Computed properties of LaAuIn3 (I4mm)

LaAuIn3 was built from LaCuIn3 (I4mm; itself a constructed crystal) by replacing Cu by Au.

r2SCAN: meta-GGA DFT (our DFT code), gave the structure
HSE06: hybrid DFT (our DFT code), relaxed for itself
PBEsol: plane-wave DFT (our DFT code), relaxed for itself
PET-OMAD-S: machine-learned potential, relaxed for itself

Computing times, on virtual CPUs of a shared AMD EPYC server
Method | k-points | One run
r2SCAN (our DFT code) | 8×8×8 | 51 s on 1 CPU
r2SCAN (GPAW) | 8×8×8 | not given
PBEsol (our DFT code) | 8×8×8 | 29 s on 1 CPU
r2SCAN+rVV10 (VASP) | 8×8×8 | not given
HSE06 (our DFT code) | 8×8×8 | 50 s on 8 CPUs
PET-OMAD-S | n/a | under 1 s on 1 CPU
One run is the wall time to compute the 5-atom cell from scratch, at fixed geometry with those k-points, plus any analysis of its bands, orbitals and charges, which differs between methods.

HSE06 tends to make a metal's bands too wide and its moments too large, so a GGA is often nearer to measurement. The density of states is a broadened average over interpolated bands, and can be 20% or more from the value at the Fermi level itself.

Property | r2SCAN | HSE06 | PBEsol | PET-OMAD-S
Formation energy (eV/atom) | −0.620 | −0.598 | −0.521 | −0.494
Volume per atom (Å³) | 25.48 | 25.45 | 24.77 | 24.99
Bulk modulus (GPa) | n/a | 71 | 74 | 62
Density of states within 0.4 eV of E_F (states/eV per atom) | 0.30 | 0.25 | 0.33 | n/a
Shear modulus (GPa) | n/a | n/a | 27 | 16
Debye temperature from elasticity (K) | n/a | n/a | 196 | 154

It has no band gap in r2SCAN. It has none in HSE06 either.

At 0 K, PBEsol finds no imaginary vibration at the zone centre, though PET-OMAD-S finds a vibration that is very soft or unstable.

The crystal is tetragonal (I4mm). Its primitive cell in extended XYZ format, in Å:
5
Lattice="0 -4.5848 0 4.5848 0 0 2.2924 -2.2924 6.0598" pbc="T T T"
Au 4.585 -4.585 4.614
In 2.292 -2.292 1.19
In 4.585 -2.292 3.049
In 2.292 -4.585 3.049
La 2.292 -2.292 5.983